Relaxed structures: amorphous SiO2/HfO2 with an oxide layer of 75% Gd and 25% Al

Each slab has the added oxide between SiO2 below and HfO2 above. Learned potentials melted, quenched and relaxed it. DFT then relaxed only its middle, for up to 12 steps.

A slab (Al2Gd6Hf24O108Si24), relaxed in r2SCAN:
164
Lattice="10.5 0 0 0 10.5 0 0 0 29" pbc="T T F"
O 7.487 4.775 5.164
O 4.785 4.361 5.274
O 6.222 2.207 5.436
O 2.153 3.563 5.633
O 9.976 4.324 5.598
O 9.567 6.902 5.629
Si 6.265 3.812 5.722
O 1.538 8.068 5.849
O 0.274 1.742 5.923
Si 8.825 5.439 5.927
O 9.984 9.557 6.018
O 6.051 10.086 5.996
O 8.296 1.01 6.09
Si 0.625 3.317 6.168
Si 3.409 4.463 6.156
O 2.889 5.972 6.178
O 4.306 8.141 6.253
Si 6.728 1.001 6.42
Si 10.488 8.053 6.367
Si 9.77 0.587 6.511
Si 2.859 7.511 6.618
Si 5.507 8.925 6.999
O 6.395 3.799 7.343
O 8.242 5.737 7.413
O 6.797 7.999 7.437
O 0.604 3.731 7.722
O 3.838 4.085 7.69
O 6.477 1.127 8.048
O 0.049 7.833 8.019
O 9.853 0.628 8.118
Si 7.15 6.618 8.231
O 2.609 7.785 8.202
O 4.895 9.647 8.318
Si 5.287 4.387 8.352
O 5.663 5.964 8.419
O 1.552 9.98 8.659
Si 1.299 8.382 8.885
Si 5.715 0.268 9.172
Si 0.538 0.602 9.239
Si 0.858 3.585 9.281
O 1.252 2.022 9.46
O 7.751 6.829 9.703
O 5.366 3.734 9.842
O 2.02 4.603 9.787
O 6.855 10.045 10.077
O 4.819 1.203 10.157
O 10.05 3.929 10.19
O 0.951 8.075 10.44
O 0.183 0.047 10.731
Si 4.779 2.65 10.928
Si 2.521 4.546 11.347
Si 7.989 6.751 11.286
O 2.732 9.571 11.337
O 3.304 3.107 11.412
Si 1.097 9.377 11.439
O 9.407 6.062 11.645
Si 6.956 9.601 11.618
Si 10.065 4.544 11.71
O 7.893 8.28 11.841
O 3.501 5.699 11.854
O 5.367 9.072 11.96
O 6.793 5.963 12.086
O 1.123 4.576 12.207
O 5.687 2.638 12.313
Si 3.89 9.698 12.457
O 7.545 0.174 12.623
O 9.147 3.703 12.714
O 3.882 0.69 12.948
Gd 4.854 6.887 12.913
O 0.663 9.309 12.98
Gd 7.206 4.122 13.338
O 3.512 8.635 13.68
Al 5.181 1.581 13.79
O 5.802 0.06 14.539
Gd 8.137 10.133 14.62
O 3.909 2.429 14.754
O 6.453 2.561 14.84
O 5.36 5.84 14.756
Gd 1.736 9.657 14.773
O 6.98 8.329 15.351
O 1.333 1.356 15.53
O 7.518 4.68 15.62
O 10.169 9.318 15.694
O 9.328 1.815 15.779
Gd 4.816 3.992 15.941
Al 3.007 1.662 15.998
O 3.534 10.494 16.221
Hf 6.728 6.554 16.285
Hf 5.436 9.825 16.298
Hf 7.653 2.749 16.49
O 7.168 0.404 16.632
Si 0.24 1.999 16.581
O 0.472 3.566 16.989
O 0.174 6.995 16.975
Si 10.339 8.58 17.116
O 3.139 2.936 17.219
O 5.536 8.092 17.434
O 5.44 5.472 17.47
O 5.915 2.714 17.702
O 8.215 6.513 17.677
O 1.297 9.078 17.784
O 8.492 4.003 17.891
Hf 10.097 5.281 17.901
O 0.9 1.399 18.044
O 9.014 8.975 18.072
O 8.863 1.502 18.269
O 1.635 5.21 18.538
O 5.382 10.488 18.472
Hf 7.577 0.058 18.559
Hf 1.927 3.262 18.808
Hf 1.685 10.45 19.285
Hf 5.075 1.969 19.416
Hf 5.248 5.287 19.372
O 3.91 6.779 19.442
Gd 1.715 7.225 19.433
Hf 5.117 8.421 19.379
O 3.085 1.445 19.511
Hf 8.372 7.488 19.456
Hf 8.483 2.92 19.564
O 10.042 6.444 19.607
O 6.524 6.783 19.742
O 10.383 3.668 19.804
O 3.764 3.886 19.816
O 6.965 1.408 19.935
O 3.25 9.234 19.898
O 6.773 4.022 20.019
O 7.067 9.145 19.953
O 0.16 9.475 20.069
O 1.674 2.7 21.601
O 5.176 2.697 21.599
O 8.671 2.699 21.598
O 5.172 7.949 21.598
O 8.673 7.948 21.601
O 1.678 7.95 21.605
O 1.675 5.228 21.795
O 5.174 5.226 21.793
O 8.674 5.227 21.795
O 1.674 10.478 21.797
O 5.172 10.477 21.797
O 8.673 10.475 21.795
Hf 3.424 4.114 22.081
Hf 6.923 4.114 22.082
Hf 10.423 4.115 22.083
Hf 3.423 9.363 22.087
Hf 6.922 9.364 22.083
Hf 10.424 9.365 22.086
Hf 1.674 1.451 23.185
Hf 5.173 1.451 23.186
Hf 8.672 1.452 23.183
Hf 1.676 6.699 23.187
Hf 5.174 6.7 23.183
Hf 8.674 6.7 23.186
O 3.422 0.304 23.612
O 6.924 0.305 23.608
O 10.423 0.306 23.61
O 3.425 2.746 23.557
O 6.924 2.748 23.559
O 10.421 2.747 23.556
O 3.425 5.553 23.608
O 6.924 5.555 23.607
O 10.425 5.554 23.609
O 3.427 7.995 23.563
O 6.921 7.997 23.558
O 10.423 7.996 23.561

A slab (Al2Gd6Hf24O108Si24), relaxed in r2SCAN:
164
Lattice="10.5 0 0 0 10.5 0 0 0 29" pbc="T T F"
O 8.751 1.072 5.183
O 0.899 1.515 5.3
O 9.747 3.645 5.391
O 7.981 8.925 5.461
O 6.188 0.344 5.661
O 3.649 1.097 5.715
O 9.071 6.394 5.667
Si 9.928 2.061 5.771
Si 7.746 10.481 5.9
O 7.373 4.471 6.04
Si 8.949 4.845 6.172
Si 2.13 1.106 6.298
Si 8.864 7.868 6.342
O 10.311 8.581 6.421
Si 5.07 1.144 6.513
O 5.533 2.681 6.679
O 1.906 10.106 6.875
Si 6.373 3.944 7.19
O 9.815 1.931 7.4
O 2.064 2.247 7.432
O 8.029 0.079 7.506
O 5.334 5.141 7.531
Si 0.784 9.171 7.558
O 9.45 4.824 7.729
O 8.181 7.773 7.827
O 4.922 0.519 8.013
O 1.421 7.861 8.244
Si 9.256 0.728 8.339
O 7.304 3.575 8.484
O 10.433 10.126 8.57
O 3.167 4.187 8.68
Si 4.35 5.271 8.799
Si 2.384 2.801 8.895
O 3.718 6.763 8.879
Si 8.444 4.644 9.02
Si 2.132 6.942 9.347
O 7.616 5.984 9.438
Si 7.976 7.559 9.418
Si 4.42 0.592 9.509
O 1.139 5.677 9.536
O 3.139 1.553 9.653
O 8.784 1.185 9.806
O 1.171 3.123 9.908
O 4.302 9.518 9.927
O 6.788 8.559 9.955
O 9.413 4.303 10.246
O 5.061 4.97 10.236
O 5.563 1.274 10.446
O 9.238 7.857 10.399
Si 0.51 4.503 10.483
O 2.328 7.537 10.804
Si 5.413 8.708 10.79
Si 9.034 0.996 11.402
O 5.066 7.301 11.426
Si 5.452 5.707 11.631
O 9.819 10.067 11.701
Si 5.983 0.927 11.947
Si 9.524 8.456 11.902
O 0.81 4.913 12.018
O 7.573 0.811 12.128
O 9.932 2.043 12.149
O 2.406 9.797 12.051
O 5.404 9.802 12.146
O 6.953 5.487 12.164
Si 1.996 8.222 12.192
O 0.442 7.946 12.518
Gd 1.125 0.887 13.043
O 4.683 5.177 12.979
O 8.379 8.172 12.95
O 5.461 1.833 13.139
O 1.931 2.929 13.222
Al 3.869 9.604 13.312
O 3.059 7.901 13.384
Si 1.171 4.339 13.513
O 3.196 0.655 13.956
Hf 6.494 5.145 14.123
O 7.659 3.45 14.345
O 10.292 4.029 14.322
O 2.204 5.193 14.429
Gd 3.748 2.986 14.48
Al 7.894 8.217 14.627
O 6.645 6.982 14.765
Gd 6.897 1.284 14.887
O 4.647 9.346 14.894
O 8.011 9.966 15.03
O 0.875 10.273 15.012
Si 9.089 3.403 15.175
Gd 3.779 6.644 15.226
O 5.031 4.633 15.4
O 9.188 1.772 15.576
O 4.948 1.471 15.873
O 9.151 8.077 15.915
Hf 3.301 10.49 15.872
O 2.373 2.073 16.146
Hf 9.85 10.148 16.098
O 2.715 8.561 16.533
O 8.808 4.145 16.558
O 3.33 6.209 17.595
O 0.065 0.9 17.726
O 0.216 8.949 17.723
O 7.111 1.147 17.797
O 7.309 6.589 17.777
Hf 8.992 7.517 17.838
O 3.44 0.572 17.901
Gd 5.128 2.293 17.929
O 0.166 6.347 17.853
Hf 1.853 2.138 18.045
Gd 8.937 2.522 18.041
Hf 1.83 7.57 18.014
O 0.5 3.5 18.505
O 5.665 4.25 18.711
O 3.245 3.361 18.752
O 8.589 9.21 18.904
O 5.472 9.187 19.128
Hf 3.812 5.224 19.263
O 8.623 4.151 19.442
Hf 7.06 5.488 19.358
Hf 0.079 10.228 19.4
Hf 7.044 10.404 19.394
Hf 10.45 5.128 19.458
O 2.077 8.915 19.48
Hf 3.778 10.032 19.546
O 1.71 1.02 19.845
O 1.89 6.128 19.82
O 8.939 1.018 19.92
O 5.297 1.126 19.906
O 8.964 6.597 19.88
O 5.308 6.411 19.976
O 0.113 5.185 21.536
O 3.604 5.178 21.534
O 7.106 5.179 21.531
O 0.105 10.434 21.531
O 3.606 10.43 21.529
O 7.11 10.428 21.53
O 0.108 2.462 21.722
O 3.607 2.455 21.726
O 7.109 2.455 21.725
O 0.109 7.711 21.725
O 3.607 7.704 21.728
O 7.109 7.705 21.726
Hf 1.855 1.344 22.012
Hf 5.357 1.342 22.013
Hf 8.86 1.343 22.015
Hf 1.857 6.592 22.02
Hf 5.357 6.591 22.017
Hf 8.86 6.594 22.016
Hf 0.109 3.928 23.117
Hf 3.607 3.927 23.117
Hf 7.108 3.926 23.115
Hf 0.109 9.181 23.115
Hf 3.609 9.178 23.114
Hf 7.11 9.178 23.114
O 1.856 2.779 23.541
O 5.358 2.779 23.539
O 8.86 2.779 23.543
O 1.858 5.221 23.496
O 5.356 5.22 23.489
O 8.855 5.22 23.487
O 1.858 8.032 23.544
O 5.359 8.03 23.54
O 8.86 8.029 23.542
O 1.856 10.473 23.484
O 5.357 10.47 23.486
O 8.856 10.471 23.49

A slab (Al2Gd6Hf24O108Si24), relaxed in r2SCAN:
164
Lattice="10.5 0 0 0 10.5 0 0 0 30" pbc="T T F"
O 8.5 3.417 5.342
O 6.526 1.433 5.86
Si 7.221 2.867 6.261
O 3.839 0.305 6.43
O 5.876 3.805 6.474
Si 9.366 3.855 6.731
Si 5.399 0.698 6.826
O 9.153 5.465 6.883
O 0.466 3.497 6.951
O 6.089 9.77 7.094
O 1.533 9.385 7.281
Si 2.679 0.043 7.577
O 8.234 2.994 7.614
O 3.312 3.668 7.574
O 7.688 7.738 7.672
O 1.906 1.447 7.809
Si 4.943 3.433 7.785
Si 1.785 3.06 7.876
O 5.182 1.82 8.017
Si 8.811 6.591 8.004
O 10.291 7.312 8.197
Si 6.584 8.789 8.261
Si 1.046 8.331 8.46
O 2.461 7.602 8.903
O 5.242 8.067 8.884
O 3.459 9.999 8.924
O 5.672 4.279 8.964
O 8.081 5.749 9.202
O 7.314 9.8 9.31
O 1.367 3.552 9.373
Si 3.756 8.474 9.455
Si 7.148 4.482 9.697
O 0.505 9.265 9.674
O 9.821 1.198 10.007
O 7.794 3.051 10.134
Si 10.23 10.273 10.733
Si 9.105 2.383 10.888
Si 1.099 3.996 10.914
Si 7.295 9.565 10.908
O 3.769 8.231 11.03
O 10.014 3.708 11.076
O 6.726 5.016 11.24
O 8.874 9.539 11.224
O 6.73 8.126 11.281
O 1.351 5.485 11.4
O 6.342 0.25 11.52
O 4.335 3.951 11.657
O 1.913 2.95 11.914
O 0.428 0.147 12.172
Si 5.825 4.063 12.206
O 8.883 1.793 12.374
O 6.389 2.581 12.532
Si 3.336 3.052 12.632
Si 3.734 8.014 12.636
Si 5.638 1.102 12.689
O 4.069 1.574 12.684
Gd 6.97 6.851 12.863
Gd 0.614 6.636 13.083
O 4.778 9.19 13.12
O 4.552 6.668 13.185
O 2.251 7.986 13.179
O 9.014 7.452 13.481
Si 10.194 0.517 13.642
O 6.104 4.763 13.664
O 8.922 10.036 13.894
O 3.377 3.936 14.023
Gd 8.129 3.061 14.097
O 6.094 0.539 14.166
O 9.53 4.702 14.195
Al 4.503 5.331 14.389
O 6.979 8.512 14.541
Si 5.618 9.478 14.483
Si 8.693 8.618 14.606
O 0.924 10.418 14.597
O 9.814 1.762 14.696
O 0.989 6.056 15.168
Si 10.405 4.897 15.568
O 4.684 9.146 15.675
O 5.159 2.824 16.029
O 4.594 5.673 16.049
O 9.427 8.365 15.979
Si 1.511 0.031 16.075
O 0.66 3.528 16.082
O 2.879 0.905 16.186
O 8.029 3.111 16.306
Gd 3.102 3.344 16.489
O 2.007 9.117 16.739
Hf 9.742 2.125 16.818
O 9.574 5.528 16.834
Al 3.788 9.911 16.966
O 8.212 0.689 17.148
Hf 6.424 1.946 17.145
Gd 0.604 7.264 17.138
O 0.532 0.617 17.27
O 2.481 5.624 17.529
O 5.191 0.422 17.556
Hf 4.422 6.57 17.896
O 4.153 8.51 18.128
Gd 8.124 4.823 18.479
O 6.523 3.213 18.647
O 9.828 3.163 18.551
O 2.914 3.186 18.726
O 6.242 6.19 18.698
O 10.086 8.728 18.713
Hf 8.348 9.966 18.741
O 6.778 8.739 18.783
O 3.04 0.186 19.08
O 0.629 6.301 19.342
Hf 2.217 5.049 19.432
Hf 5.104 9.974 19.416
Hf 1.094 10.204 19.381
O 6.953 0.672 19.569
O 9.706 0.647 19.674
O 3.786 6.067 19.721
O 8.453 6.261 20.158
Hf 6.728 7.425 20.325
Hf 3.161 2.048 20.406
Hf 10.151 2.466 20.424
Hf 6.393 2.383 20.5
Hf 10.031 7.537 20.454
O 1.327 1.228 20.636
O 4.822 1 20.708
O 8.287 3.295 20.837
O 1.3 3.728 20.834
O 8.339 8.756 20.82
O 1.112 8.868 20.828
O 4.736 3.47 20.901
O 5.133 8.63 20.862
O 3.07 2.299 22.532
O 6.566 2.303 22.534
O 10.072 2.306 22.53
O 3.071 7.551 22.523
O 6.571 7.554 22.527
O 10.071 7.556 22.531
O 3.071 4.825 22.719
O 6.572 4.829 22.721
O 10.07 4.833 22.728
O 3.072 10.077 22.725
O 6.573 10.082 22.72
O 10.072 10.082 22.717
Hf 1.318 3.714 23.014
Hf 4.821 3.71 23.013
Hf 8.322 3.716 23.015
Hf 1.321 8.964 23.009
Hf 4.823 8.964 23.009
Hf 8.322 8.965 23.009
Hf 3.072 1.048 24.116
Hf 6.572 1.047 24.115
Hf 10.073 1.049 24.111
Hf 3.072 6.298 24.106
Hf 6.572 6.301 24.11
Hf 10.072 6.303 24.116
O 1.318 2.341 24.488
O 4.817 2.343 24.492
O 8.323 2.341 24.485
O 1.324 5.152 24.539
O 4.822 5.152 24.533
O 8.319 5.153 24.544
O 1.324 7.593 24.482
O 4.821 7.593 24.481
O 8.321 7.595 24.483
O 1.32 10.399 24.538
O 4.824 10.401 24.537
O 8.323 10.4 24.538

A slab (Al2Gd6Hf24O108Si24), relaxed in r2SCAN:
164
Lattice="10.5 0 0 0 10.5 0 0 0 29" pbc="T T F"
O 1.021 2.878 5.295
O 8.848 3.365 5.275
O 9.662 0.844 5.425
O 8.934 8.699 5.422
O 3.728 3.622 5.46
O 1.872 5.429 5.481
O 8.555 5.945 5.504
O 5.6 1.878 5.763
Si 10.038 2.383 5.814
O 6.349 4.383 5.756
Si 2.183 3.877 5.89
Si 7.954 4.515 6.021
O 3.03 7.819 6.109
Si 5.149 3.364 6.208
Si 9.135 7.288 6.223
Si 8.817 10.15 6.157
O 4.617 9.996 6.277
O 7.244 10.468 6.274
Si 1.817 6.752 6.437
O 0.26 7.228 6.401
Si 5.798 0.552 6.653
Si 4.233 8.568 6.944
O 5.679 7.827 7.139
O 10.024 2.492 7.442
O 2.139 3.711 7.511
O 8.171 4.303 7.636
O 8.223 7.359 7.582
O 9.385 9.998 7.658
O 4.959 3.397 7.836
O 2.187 6.271 7.948
O 5.723 0.973 8.235
Si 6.803 7.678 8.308
Si 9.48 3.697 8.384
O 0.044 4.913 8.487
Si 1.66 4.864 8.543
O 3.749 8.803 8.458
O 1.15 9.013 8.455
Si 10.202 9.527 8.939
Si 5.138 2.281 9.021
O 6.325 6.431 9.239
O 6.909 8.991 9.249
Si 2.459 8.725 9.387
O 3.742 1.858 9.732
O 9.149 3.161 9.846
O 9.614 8.263 9.803
O 10.233 0.248 9.989
O 2.053 4.626 10.113
O 6.052 2.95 10.201
O 2.312 7.498 10.358
O 2.642 9.984 10.451
Si 6.429 6.532 10.848
Si 6.599 9.278 10.825
Si 2.982 1.019 10.87
O 6.117 0.22 11.178
O 1.512 1.659 11.155
O 8.017 6.614 11.2
O 5.753 7.944 11.337
Si 9.035 7.901 11.271
Si 9.337 3.249 11.431
Si 0.234 0.699 11.466
O 5.793 5.234 11.549
Si 6.243 3.687 11.634
Si 1.684 4.657 11.709
O 8.051 9.185 11.677
O 0.055 4.208 11.882
O 9.525 1.713 11.978
O 7.853 3.557 12.039
O 3.763 0.886 12.245
O 10.143 7.51 12.328
Gd 1.889 8.22 12.325
O 2.685 3.66 12.522
O 0.462 10.004 12.49
O 1.751 5.974 12.625
Gd 7.377 0.939 12.838
O 5.564 2.939 12.894
Si 4.115 0.367 13.731
O 3.422 9.385 13.887
O 5.694 0.165 14.04
Hf 3.879 3.496 14.035
Gd 10.417 6.163 14.118
O 0.51 1.41 14.505
O 4.855 5.158 14.582
O 1.265 7.939 14.579
O 8.285 0.235 14.653
O 3.707 1.603 14.692
O 9.732 4.153 14.948
Gd 10.283 9.837 14.888
O 9.049 7.498 15.086
Al 2.634 8.712 15.326
Hf 0.591 2.899 15.57
O 2.51 3.895 15.637
Hf 5.351 6.55 15.854
O 6.62 8.173 16.046
Gd 6.656 0.045 16.077
O 1.962 10.119 16.103
O 3.552 7.534 16.252
O 6.927 5.712 16.83
O 6.521 2.196 16.874
Hf 8.365 7.41 16.894
O 9.84 2.268 17.025
Gd 8.111 3.788 17.028
O 9.534 9.116 17.173
O 4.699 9.674 17.228
O 9.537 5.717 17.271
O 4.5 5.567 17.415
O 3.821 2.135 17.586
Hf 3.027 0.217 17.692
Hf 3.064 4.074 17.686
Al 3.053 7.334 18.002
O 2.006 5.937 18.14
O 1.315 3.576 18.436
O 2.058 8.737 18.35
O 6.715 0.307 18.628
O 1.343 0.65 18.683
Hf 5.616 2.105 18.701
O 6.851 7.483 18.749
Hf 0.164 9.286 18.837
Hf 10.472 2.07 18.921
O 6.759 3.871 18.863
Hf 0.169 5.514 18.857
Hf 5.849 5.642 18.935
Hf 5.675 9.18 18.95
O 9.454 3.887 19.338
O 4.286 7.411 19.299
O 9.885 7.398 19.314
O 4.248 0.327 19.437
O 9.458 0.374 19.412
O 4.27 3.977 19.367
O 0.214 2.145 20.991
O 5.467 2.148 21.011
O 0.215 5.64 20.995
O 5.465 5.647 21.01
O 0.215 9.146 20.993
O 5.467 9.142 21.009
O 2.939 2.144 21.198
O 8.186 2.141 21.195
O 2.941 5.641 21.201
O 8.185 5.643 21.188
O 2.942 9.146 21.2
O 8.187 9.141 21.185
Hf 4.055 0.395 21.493
Hf 9.303 0.392 21.472
Hf 4.057 3.892 21.496
Hf 9.303 3.893 21.473
Hf 4.058 7.394 21.494
Hf 9.305 7.392 21.473
Hf 1.462 2.142 22.581
Hf 6.722 2.14 22.592
Hf 1.466 5.639 22.583
Hf 6.722 5.642 22.59
Hf 1.466 9.143 22.581
Hf 6.724 9.139 22.588
O 0.17 0.398 22.947
O 0.172 3.892 22.948
O 0.173 7.393 22.947
O 2.612 0.393 23.014
O 5.426 0.395 22.965
O 7.87 0.386 23.006
O 2.614 3.89 23.017
O 5.428 3.896 22.97
O 7.87 3.893 23.006
O 2.613 7.392 23.01
O 5.426 7.394 22.969
O 7.871 7.392 23.004

A slab (Al2Gd6Hf24O108Si24), relaxed in r2SCAN:
164
Lattice="10.5 0 0 0 10.5 0 0 0 29" pbc="T T F"
O 0.058 4.29 5.087
O 0.013 8.662 5.079
O 9.067 2.102 5.195
O 8.322 10.027 5.157
O 1.52 6.485 5.329
O 8.272 7.332 5.352
O 2.578 8.879 5.418
O 6.614 1.457 5.476
O 2.605 4.09 5.452
O 8.034 4.657 5.549
Si 9.034 8.709 5.728
Si 8.101 0.973 5.831
Si 9.26 3.594 5.756
Si 1.323 4.971 5.826
Si 1.286 8.006 5.807
O 4.821 10.1 5.842
O 4.25 2.17 5.936
O 4.728 7.453 5.973
Si 5.319 1.043 6.332
O 4.949 4.838 6.274
Si 3.943 8.838 6.269
Si 3.852 3.66 6.364
Si 8.076 6.075 6.356
Si 5.199 6.271 6.979
O 6.773 6.34 7.24
O 9.481 3.463 7.373
O 9.29 6.03 7.437
O 1.049 8.034 7.419
O 9.126 8.83 7.353
O 8.233 0.871 7.454
O 1.112 4.947 7.454
O 3.565 8.89 7.848
O 5.707 0.946 7.922
O 3.523 3.583 7.924
Si 10.117 4.784 8.077
O 4.507 6.543 8.426
Si 10.39 8.672 8.355
Si 7.152 0.854 8.673
O 1.491 1.993 8.701
Si 3.815 7.846 9.124
O 0.378 10.064 9.067
Si 2.689 3.027 9.171
O 9.955 7.669 9.545
O 9.819 4.756 9.602
O 7.417 10.013 9.574
Si 0.797 0.975 9.745
O 7.446 2.103 9.692
O 2.545 7.168 9.947
O 3.807 2.119 9.979
O 1.976 3.995 10.22
O 4.617 8.575 10.332
O 10 1.718 10.378
Si 8.51 2.018 10.93
O 1.806 0.818 11.04
Si 9.675 7.457 11.108
Si 7.695 9.789 11.159
Si 3.301 1.447 11.351
Gd 0.224 4.481 11.388
Si 2.283 6.991 11.537
O 8.943 8.826 11.582
O 8.844 6.219 11.7
O 0.66 7.092 11.733
O 4.22 0.222 11.814
O 8.009 0.741 11.831
O 8.649 3.319 11.858
Si 4.651 9.137 11.936
O 6.435 9.091 11.868
O 2.507 5.492 12.239
O 3.085 8.145 12.346
O 3.341 2.684 12.454
Gd 7.482 4.958 12.869
Si 2.74 4.059 13.095
O 5.77 6.248 13.123
O 1.183 3.587 13.454
O 4.901 9.045 13.6
Gd 6.967 8.149 13.975
O 3.641 4.525 14.33
Al 4.948 5.671 14.553
O 8.167 6.09 14.607
O 8.755 9.514 14.617
O 0.86 8.654 14.838
Gd 3.067 8.652 14.764
Hf 0.115 2.797 14.985
O 8.568 2.913 15.009
O 6.157 4.449 15.135
Si 10.176 9.57 15.366
O 10.374 0.756 15.48
O 4.729 7.089 15.586
O 2.903 0.076 15.7
O 5.584 1.498 15.712
Gd 7.684 0.763 15.819
O 10.248 4.602 15.802
O 6.699 9.089 15.964
Hf 8.171 4.766 16.073
Al 4.331 0.553 16.511
O 1.447 2.808 16.469
Hf 5.223 3.392 16.578
O 10.07 9.243 17.054
Hf 5.84 7.84 17.188
O 7.057 3.212 17.342
O 4.083 4.825 17.335
O 7.04 6.097 17.275
O 1.616 6.118 17.532
O 4.754 9.653 17.528
Gd 0.998 0.747 17.638
O 3.961 1.978 17.579
Hf 0.634 4.243 17.63
O 7.966 0.698 18.064
O 10.02 2.535 18.061
O 9.212 4.918 18.058
Hf 0.879 7.806 18.226
O 2.18 9.274 18.154
O 7.184 8.156 18.713
O 4.41 7.372 18.766
Hf 8.239 2.684 18.915
Hf 3.329 5.623 18.999
Hf 8.062 6.224 19.085
Hf 8.65 9.577 19.084
O 9.647 7.656 19.22
Hf 3.847 9.257 19.299
Hf 3.736 2.179 19.52
O 1.709 4.276 19.474
O 1.968 1.418 19.556
O 4.505 3.993 19.647
O 10.336 10.446 19.569
O 4.865 0.584 19.721
O 7.225 4.358 19.839
O 1.813 7.166 19.907
O 7.533 1.713 20.569
O 10.019 2.412 20.776
O 9.88 5.536 20.921
O 2.603 9.784 20.855
O 7.614 6.598 20.985
O 7.786 9.429 21.041
O 4.197 5.812 21.101
O 5.102 9.186 21.183
Hf 0.705 3.981 21.347
Hf 0.991 0.636 21.382
Hf 5.689 4.294 21.368
Hf 6.131 0.532 21.45
O 4.994 2.372 21.523
Hf 0.597 7.243 21.604
O 0.139 9.211 21.719
O 2.018 2.532 21.874
Hf 6.269 7.715 22.13
Hf 8.688 2.217 22.293
O 7.322 3.712 22.414
O 1.633 5.438 22.353
Hf 8.477 5.525 22.51
Hf 3.477 9.352 22.585
O 6.199 5.788 22.816
O 2.18 7.765 22.811
Hf 8.861 9.495 22.751
O 10.009 0.767 22.903
O 9.785 3.905 22.936
Hf 3.487 6.025 22.916
O 7.511 0.673 22.958
Hf 3.604 2.122 22.956
O 9.56 7.185 22.996
O 2.282 0.414 23.115
O 4.795 0.433 23.076
O 4.566 7.738 23.349
O 3.934 4.072 23.43
O 7.328 8.473 23.523

A slab (Al2Gd6Hf24O108Si24), relaxed in r2SCAN:
164
Lattice="10.5 0 0 0 10.5 0 0 0 29" pbc="T T F"
O 4.976 3.59 5.315
O 7.311 4.863 5.367
O 5.118 6.359 5.376
O 6.064 8.851 5.428
O 5.819 0.955 5.516
O 8.28 0.032 5.648
O 8.697 2.614 5.621
O 0.345 1.408 5.694
O 3.318 1.573 5.794
Si 5.746 4.946 5.832
O 3.46 8.271 6.031
Si 4.845 2.131 6.067
O 9.864 5.05 6.125
Si 5.002 7.804 6.105
Si 6.719 10.214 6.052
Si 9.296 1.217 6.197
Si 8.514 4.124 6.179
Si 1.825 1.175 6.372
O 1.703 10.051 6.377
O 1.164 7.209 6.582
Si 2.095 8.552 6.857
Si 0.31 5.913 7.156
O 5.679 4.941 7.464
O 5.481 2.404 7.577
O 1.847 2.175 7.66
O 7.958 3.794 7.676
O 5.318 7.782 7.705
O 6.62 9.999 7.689
O 9.252 0.925 7.827
O 1.253 4.799 7.889
Si 6.4 3.652 8.148
O 9.771 6.56 8.182
O 2.117 8.838 8.456
Si 1.799 3.466 8.638
Si 5.643 9.071 8.639
O 8.858 8.914 8.856
O 4.357 10.012 8.956
Si 8.859 0.035 9.107
Si 9.492 7.532 9.496
Si 2.872 9.749 9.558
O 7.488 0.663 9.722
O 0.703 2.849 9.716
O 6.496 3.583 9.701
O 3.073 3.788 9.672
O 6.186 8.541 10.023
O 2.069 0.563 10.079
O 10.021 0.383 10.17
O 0.369 7.88 10.347
Si 0.702 1.428 10.506
O 8.553 6.811 10.6
O 2.888 8.694 10.858
Si 6.764 0.696 11.139
O 5.166 0.376 11.3
Si 6.548 3.695 11.282
Si 3.492 3.756 11.294
Si 1.4 8.255 11.514
O 5.043 4.189 11.613
O 6.927 2.193 11.798
O 7.677 4.661 11.848
Gd 5.293 8.569 11.922
O 0.434 1.855 12.047
O 3.316 2.335 12.01
O 2.625 4.824 12.149
Si 8.106 6.235 12.075
O 7.389 10.067 12.12
O 0.926 9.531 12.427
O 6.74 6.959 12.614
O 1.686 7.125 12.6
Al 4.322 1.123 12.681
Si 2.709 6.03 13.219
O 9.232 6.246 13.211
O 3.351 10.263 13.249
O 4.195 6.728 13.257
Si 10.452 1.997 13.585
Si 1.801 10.113 13.659
O 5.552 1.169 13.941
O 9.001 1.364 13.933
Hf 7.303 0.307 14.013
O 6.157 8.926 14.191
O 1.074 0.963 14.31
O 0.139 3.428 14.272
Hf 5.777 6.992 14.58
O 2.204 5.7 14.748
Gd 9.47 5.099 15.029
O 1.752 9.275 15.041
O 7.146 5.823 15.473
O 4.436 7.78 15.828
O 7.106 0.166 15.95
O 4.758 4.372 15.931
Gd 4.896 10.09 15.877
O 3.325 1.139 16.053
Gd 2.312 7.52 16.224
Gd 2.686 3.897 16.347
Hf 1.532 0.444 16.463
O 8.366 3.568 16.459
Hf 6.438 4.443 16.879
O 10.079 10.437 17.103
O 0.128 5.054 17.16
Gd 8.238 1.38 17.341
O 1.354 2.279 17.267
O 0.228 7.656 17.512
O 2.637 5.837 17.716
O 2.227 9.511 17.724
O 6.041 2.626 17.866
Al 9.427 4.025 17.912
O 5.254 9.57 17.942
O 5.721 5.921 18.126
O 9.75 2.493 18.65
O 8.105 4.899 18.627
Hf 9.757 9.191 18.681
O 3.138 3.646 18.789
Hf 0.907 6.298 18.823
O 8.107 10.372 18.907
O 8.021 7.88 19.104
Hf 1.21 2.438 19.224
Hf 4.687 2.417 19.33
Hf 4.026 5.871 19.27
Hf 6.425 9.435 19.379
O 2.976 1.08 19.456
Hf 7.154 6.22 19.622
O 2.71 7.448 19.551
O 0.586 0.26 19.736
Hf 2.404 9.657 19.688
O 0.619 4.39 19.792
O 5.59 0.698 20.007
O 5.357 4.315 20.005
O 5.508 7.542 19.985
O 0.228 7.877 19.965
O 4.007 2.458 21.544
O 9.258 2.454 21.543
O 4.009 5.951 21.539
O 9.256 5.956 21.539
O 4.007 9.467 21.536
O 9.255 9.466 21.535
O 1.282 2.456 21.742
O 6.532 2.453 21.733
O 6.531 5.949 21.739
O 1.279 5.953 21.736
O 1.28 9.457 21.732
O 6.529 9.452 21.736
Hf 0.164 0.706 22.027
Hf 5.413 0.703 22.025
Hf 0.166 4.202 22.03
Hf 5.414 4.199 22.03
Hf 0.167 7.706 22.023
Hf 5.42 7.701 22.026
Hf 2.75 2.454 23.13
Hf 7.997 2.45 23.125
Hf 8.002 5.95 23.124
Hf 2.752 5.953 23.121
Hf 2.751 9.457 23.12
Hf 8.002 9.454 23.121
O 4.04 0.706 23.498
O 9.289 0.702 23.5
O 4.042 4.205 23.502
O 9.289 4.205 23.499
O 1.605 7.705 23.544
O 4.043 7.706 23.491
O 9.294 7.707 23.492
O 1.598 0.703 23.554
O 6.846 0.703 23.55
O 1.601 4.207 23.556
O 6.85 4.198 23.555
O 6.855 7.701 23.551
